Relaxed point defects in GaZr4N4 (Cmcm)

Each is one defect in a periodic cell, named by the atoms that it adds and removes. Nearby atoms may have rearranged, and its site needn't be the most stable one. Unless it was free, the lattice is the bulk crystal's, which may come from another functional.

One Ga vacancy (Ga15N64Zr64), relaxed in r2SCAN:
143
Lattice="0 0 -9.1619 -9.1611 0 4.5809 11.4514 22.2716 -13.7428" pbc="T T T"
N 9.155 18.851 -19.468
N 6.862 21.126 -19.47
Zr 9.154 21.122 -19.466
N 6.864 14.272 -17.178
N 4.573 16.485 -17.178
Zr 6.865 16.543 -17.178
Zr 4.573 18.832 -17.178
N 6.863 18.828 -17.178
Zr 9.152 18.833 -17.178
Zr 2.283 21.125 -17.178
N 4.571 21.125 -17.178
Zr 6.863 21.128 -17.178
N 9.152 21.125 -17.178
Ga 4.581 10.039 -14.866
Zr 2.286 14.236 -14.887
N 4.573 14.306 -14.897
N 2.282 16.481 -14.888
N 6.863 16.498 -14.887
Zr -0.004 16.564 -14.885
Zr 4.576 16.563 -14.891
Zr 2.283 18.834 -14.889
Zr 6.863 18.844 -14.884
N 4.575 18.852 -14.889
N 9.155 18.851 -14.889
N 2.282 21.121 -14.888
Zr 4.572 21.124 -14.89
N 6.862 21.126 -14.887
Zr 9.154 21.122 -14.891
Zr 6.869 14.234 -14.826
N 2.28 7.972 -12.598
Ga 0.013 11.133 -12.598
Ga 4.994 11.257 -12.598
Ga 2.429 12.209 -12.598
Zr -0.018 14.229 -12.598
Zr 4.636 14.244 -12.598
N 2.277 14.268 -12.598
N 6.865 14.335 -12.598
N -0.007 16.485 -12.598
Zr 2.285 16.546 -12.598
N 4.576 16.499 -12.598
Zr 6.865 16.584 -12.598
N 2.282 18.831 -12.598
Zr 4.571 18.836 -12.598
Zr 9.154 18.838 -12.598
N 6.863 18.861 -12.598
Zr 2.282 21.128 -12.598
N 4.571 21.128 -12.598
Zr 6.864 21.135 -12.598
N 9.153 21.129 -12.598
Zr 6.869 14.234 -10.369
N -0.008 3.435 -10.308
Zr -0.012 5.717 -10.304
N 2.28 5.783 -10.308
Zr -2.302 8.027 -10.312
N -0.008 7.99 -10.31
Zr 2.277 8.034 -10.305
Ga -0.041 10.04 -10.282
Ga 4.581 10.039 -10.329
Ga 2.27 11.126 -10.306
Zr 2.286 14.236 -10.308
N -0.004 14.306 -10.316
N 4.573 14.306 -10.298
N 2.282 16.481 -10.307
N 6.863 16.498 -10.308
Zr -0.004 16.564 -10.31
Zr 4.576 16.563 -10.305
Zr 2.283 18.834 -10.306
Zr 6.863 18.844 -10.311
N 4.575 18.852 -10.306
N 2.282 21.121 -10.307
Zr 4.572 21.124 -10.305
Ga -2.307 11.285 -10.022
Zr -2.297 1.152 -8.017
N -0.007 1.15 -8.017
Zr -4.591 3.44 -8.017
N -2.3 3.42 -8.017
Zr -0.007 3.439 -8.017
Zr -2.303 5.705 -8.017
Zr 2.282 5.709 -8.017
N -4.589 5.788 -8.017
N -0.01 5.784 -8.017
Zr -4.598 8.031 -8.017
N -2.302 7.951 -8.017
Zr -0.008 8.028 -8.017
N 2.278 7.971 -8.017
Ga 4.559 11.135 -8.017
Ga -0.438 11.274 -8.017
Ga 2.151 12.214 -8.017
Zr -0.062 14.243 -8.017
Zr 4.59 14.231 -8.017
N 2.292 14.272 -8.017
N -0.009 16.5 -8.017
Zr 2.283 16.547 -8.017
N 2.284 18.831 -8.017
Ga -2.307 11.285 -6.012
Ga -0.041 10.04 -5.751
N -6.877 1.149 -5.726
Zr -4.589 1.145 -5.727
N -2.297 1.148 -5.726
Zr -0.009 1.143 -5.726
Zr -6.88 3.44 -5.726
N -4.59 3.436 -5.726
Zr -2.298 3.442 -5.725
N -0.008 3.435 -5.726
Zr -4.59 5.716 -5.729
Zr -0.012 5.717 -5.729
N -2.299 5.784 -5.727
N 2.28 5.783 -5.726
N -4.593 7.99 -5.725
Zr -2.302 8.027 -5.722
N -0.008 7.99 -5.723
Zr 2.277 8.034 -5.729
Ga 2.27 11.126 -5.727
N -0.004 14.306 -5.717
Zr -2.297 1.149 -3.436
Zr -6.881 1.15 -3.436
N -4.588 1.152 -3.436
N -0.008 1.151 -3.436
N -6.88 3.42 -3.436
Zr -4.59 3.44 -3.436
N -2.3 3.417 -3.436
Zr -0.007 3.439 -3.436
Zr -2.302 5.704 -3.436
Zr 2.276 5.711 -3.436
N -4.588 5.783 -3.436
N -0.008 5.781 -3.436
Zr -4.584 8.031 -3.436
N -2.302 7.966 -3.436
Zr -0.022 8.032 -3.436
Ga -2.293 12.208 -3.436
N -6.877 1.149 -1.145
Zr -4.589 1.145 -1.145
N -2.297 1.148 -1.146
Zr -0.009 1.143 -1.145
Zr -6.88 3.44 -1.146
N -4.59 3.436 -1.146
Zr -2.298 3.442 -1.146
Zr -4.59 5.716 -1.143
N -2.299 5.784 -1.144
N -4.593 7.99 -1.147
Zr -6.881 1.152 1.145
N -4.589 1.155 1.145
N -6.881 3.423 1.145
